Relaxed structures from a DFT study of a free-standing 1.02 nm thick (100) film of Al3Sc (Pm-3m); 5 atomic layers, both faces Al-terminated, with 6 Cl atoms/nm² adsorbed in an ordered layer on the top face

They can include metastable forms, forms that only their symmetry keeps from distorting, and reference structures, such as a clean host or a free molecule. Many lattices were held, and may come from another functional.

A film (8 Al, 1 Cl and 2 Sc atoms), relaxed in PBEsol:
11
Lattice="4.0866 0 0 0 4.0866 0 0 0 23.2" pbc="T T F"
Al 1.938 0.124 7.413
Al 3.972 2.158 7.413
Al 1.933 2.162 9.447
Sc 3.977 0.118 9.507
Al 1.93 0.111 11.516
Al 3.984 2.164 11.516
Al 1.913 2.179 13.544
Sc 3.977 0.117 13.556
Al 1.938 0.083 15.517
Al 4.008 2.155 15.517
Cl 1.132 2.959 17.417

A film (8 Al, 1 Cl and 2 Sc atoms), relaxed in r2SCAN:
11
Lattice="4.0866 0 0 0 4.0866 0 0 0 23.2" pbc="T T F"
Al 0.134 1.95 7.462
Al 2.174 3.99 7.462
Al 2.171 1.953 9.485
Sc 0.128 3.996 9.555
Al 0.117 1.955 11.571
Al 2.169 4.007 11.571
Al 2.177 1.947 13.601
Sc 0.115 4.01 13.611
Al 0.068 1.975 15.562
Al 2.149 4.057 15.562
Cl 2.951 1.173 17.468

A film (8 Al, 1 Cl and 2 Sc atoms), relaxed in PBEsol:
11
Lattice="4.0866 0 0 0 4.0866 0 0 0 23.2" pbc="T T F"
Al 2.054 0.005 7.492
Al 0.01 2.049 7.497
Al 2.054 2.049 9.529
Sc 0.01 0.005 9.591
Al 2.054 0.005 11.594
Al 0.01 2.049 11.603
Sc 0.01 0.005 13.619
Al 2.054 2.049 13.671
Al 2.054 0.005 15.533
Al 0.01 2.049 15.711
Cl 0.01 2.049 17.858

A film (8 Al, 1 Cl and 2 Sc atoms), relaxed in r2SCAN:
11
Lattice="4.0866 0 0 0 4.0866 0 0 0 23.2" pbc="T T F"
Al 2.054 0.005 7.488
Al 0.01 2.049 7.494
Al 2.054 2.049 9.511
Sc 0.01 0.005 9.577
Al 2.054 0.005 11.594
Al 0.01 2.049 11.603
Sc 0.01 0.005 13.628
Al 2.054 2.049 13.684
Al 2.054 0.005 15.517
Al 0.01 2.049 15.73
Cl 0.01 2.049 17.871
